Relaxed structures: Amm2 KNbO3(010) on P21/c LaTaO4(100)

2 cells of KNbO3(010) on 1 of LaTaO4(100), with [001] along [010]; the film is strained by −1.7% and −2.5% in the plane and +1.6% along its normal. The learned potential PET-MAD placed the film on the substrate, for up to three pairs of terminations. DFT then relaxed up to 6 Å on each side of the interface, with the rest of the substrate held and the rest of the film rigid, and the same atoms of each slab alone.

The interface (14 K, 12 La, 14 Nb, 90 O and 12 Ta atoms), relaxed in r2SCAN+rVV10:
142
Lattice="5.5612 0 0 0 7.7989 0 0 0 56" pbc="T T F"
O 0.044 1.826 6.756
O 2.738 5.723 6.756
O 2.841 1.549 7.072
O 5.502 5.449 7.072
La 4.105 3.585 7.368
La 4.237 7.484 7.376
Ta 1.314 1.712 8.183
Ta 1.468 5.61 8.184
O 1.811 3.674 8.277
O 0.972 7.573 8.274
O 5.115 2.254 9.205
O 3.227 6.155 9.207
O 2.341 1.475 9.916
O 0.441 5.376 9.917
O 4.637 0.027 10.806
Ta 4.073 1.917 10.825
O 3.706 3.927 10.808
Ta 4.27 5.817 10.826
La 1.271 0.104 12.135
O 5.506 2.197 12.086
La 1.509 4.004 12.135
O 2.836 6.096 12.086
O 2.873 1.884 12.428
O 5.469 5.783 12.428
O 0.092 0.253 14.179
O 2.689 4.153 14.179
La 4.052 2.033 14.472
O 0.056 3.839 14.521
La 4.29 5.932 14.472
O 2.725 7.739 14.521
Ta 1.301 0.177 15.784
O 1.86 2.111 15.789
Ta 1.479 4.077 15.784
O 0.921 6.011 15.789
O 5.09 0.714 16.633
O 3.252 4.613 16.633
O 0.471 3.814 17.44
O 2.31 7.713 17.44
Ta 4.082 0.451 18.29
O 3.702 2.416 18.284
Ta 4.26 4.35 18.29
O 4.64 6.316 18.284
O 5.506 0.688 19.553
La 1.509 2.494 19.602
O 2.836 4.587 19.553
La 1.271 6.394 19.602
O 2.873 0.375 19.894
O 5.469 4.274 19.894
O 2.689 2.643 21.646
O 0.092 6.543 21.646
La 4.052 0.524 21.939
La 4.29 4.423 21.939
O 0.056 2.33 21.987
O 2.725 6.23 21.987
Ta 1.484 2.589 23.248
Ta 1.292 6.492 23.247
O 1.865 0.6 23.27
O 0.925 4.503 23.28
O 5.101 6.967 24.121
O 3.222 3.062 24.152
O 0.451 2.268 24.87
O 2.312 6.214 24.902
O 3.753 0.852 25.796
Ta 4.258 2.792 25.849
O 4.599 4.753 25.762
Ta 4.09 6.682 25.833
La 1.491 0.925 26.791
La 1.314 4.812 26.808
O 0.059 6.879 26.96
O 2.801 2.98 27.069
O 5.52 2.733 27.302
O 2.929 6.581 27.383
O 1.063 0.877 29.241
O 0.905 4.9 29.27
K 4.693 6.838 29.426
K 4.793 2.864 29.74
O 2.238 2.906 30.664
Nb 1.924 0.937 30.836
Nb 1.877 4.861 30.811
O 2.323 6.783 30.758
O 3.626 0.995 31.96
O 3.578 4.792 32.006
O 0.721 0.948 32.192
O 0.704 4.843 32.191
Nb 4.662 0.952 33.532
Nb 4.649 4.845 33.529
K 1.97 2.909 33.592
O 4.868 2.891 33.618
K 1.962 6.793 33.603
O 4.833 6.796 33.58
O 3.374 0.942 34.905
O 3.382 4.84 34.924
O 0.618 0.936 35.023
O 0.622 4.853 35.024
Nb 1.863 1.002 36.426
O 2.079 2.889 36.428
K 4.736 2.909 36.425
Nb 1.863 4.901 36.426
O 2.079 6.789 36.428
K 4.736 6.808 36.425
O 0.652 0.924 37.858
O 3.429 0.929 37.887
O 0.652 4.823 37.858
O 3.429 4.829 37.887
Nb 4.643 1.002 39.314
K 1.955 2.909 39.313
O 4.86 2.889 39.316
Nb 4.643 4.901 39.314
K 1.955 6.808 39.313
O 4.86 6.789 39.316
O 3.432 0.924 40.746
O 3.432 4.823 40.746
O 0.648 0.929 40.775
O 0.648 4.829 40.775
Nb 1.863 1.002 42.202
O 2.079 2.889 42.204
K 4.736 2.909 42.201
Nb 1.863 4.901 42.202
O 2.079 6.789 42.204
K 4.736 6.808 42.201
O 0.652 0.924 43.634
O 0.652 4.823 43.634
O 3.429 0.929 43.663
O 3.429 4.829 43.663
Nb 4.646 0.941 45.093
K 1.978 2.89 45.055
O 4.866 2.881 45.066
Nb 4.646 4.841 45.093
K 1.978 6.79 45.055
O 4.866 6.781 45.066
O 0.702 0.933 46.456
O 0.702 4.833 46.456
O 3.558 0.933 46.606
O 3.558 4.832 46.606
Nb 1.813 0.933 47.905
Nb 1.813 4.832 47.905
O 2.237 2.884 48.033
O 2.237 6.783 48.033
K 4.78 2.883 48.259
K 4.78 6.782 48.259
O 0.674 0.934 49.257
O 0.674 4.834 49.257

The strained slab of Amm2 KNbO3(010) alone (14 K, 14 Nb and 42 O atoms), relaxed in r2SCAN+rVV10:
70
Lattice="5.5612 0 0 0 7.7989 0 0 0 33.6" pbc="T T F"
O 0.651 0.95 6.871
O 0.651 4.85 6.871
K 4.773 2.9 7.835
K 4.773 6.8 7.835
O 2.233 2.9 8.062
O 2.233 6.8 8.062
Nb 1.803 0.951 8.213
Nb 1.803 4.851 8.213
O 3.561 0.95 9.488
O 3.561 4.849 9.488
O 0.707 0.951 9.674
O 0.707 4.85 9.674
Nb 4.634 0.953 11.017
O 4.844 2.899 11.046
Nb 4.634 4.852 11.017
O 4.844 6.799 11.046
K 1.955 2.906 11.06
K 1.955 6.806 11.06
O 3.368 0.946 12.409
O 3.368 4.846 12.409
O 0.603 0.949 12.508
O 0.603 4.849 12.508
Nb 1.845 1.007 13.912
O 2.062 2.894 13.914
K 4.718 2.914 13.911
Nb 1.845 4.906 13.912
O 2.062 6.794 13.914
K 4.718 6.813 13.911
O 0.634 0.929 15.344
O 0.634 4.829 15.344
O 3.411 0.935 15.373
O 3.411 4.834 15.373
Nb 4.625 1.007 16.8
K 1.938 2.914 16.799
O 4.842 2.894 16.802
Nb 4.625 4.906 16.8
K 1.938 6.813 16.799
O 4.842 6.794 16.802
O 3.414 0.929 18.232
O 3.414 4.829 18.232
O 0.631 0.935 18.261
O 0.631 4.834 18.261
Nb 1.845 1.007 19.688
O 2.062 2.894 19.69
K 4.718 2.914 19.688
Nb 1.845 4.906 19.688
O 2.062 6.794 19.69
K 4.718 6.813 19.688
O 0.634 0.929 21.12
O 3.411 0.935 21.149
O 0.634 4.829 21.12
O 3.411 4.834 21.149
K 1.96 2.896 22.541
K 1.96 6.795 22.541
Nb 4.628 0.946 22.579
O 4.848 2.887 22.552
Nb 4.628 4.846 22.579
O 4.848 6.786 22.552
O 0.684 0.939 23.943
O 0.684 4.838 23.943
O 3.541 0.938 24.093
O 3.541 4.837 24.093
Nb 1.796 0.938 25.392
Nb 1.796 4.838 25.392
O 2.22 2.889 25.519
O 2.22 6.788 25.519
K 4.763 2.888 25.745
K 4.763 6.787 25.745
O 0.656 0.939 26.743
O 0.656 4.839 26.743
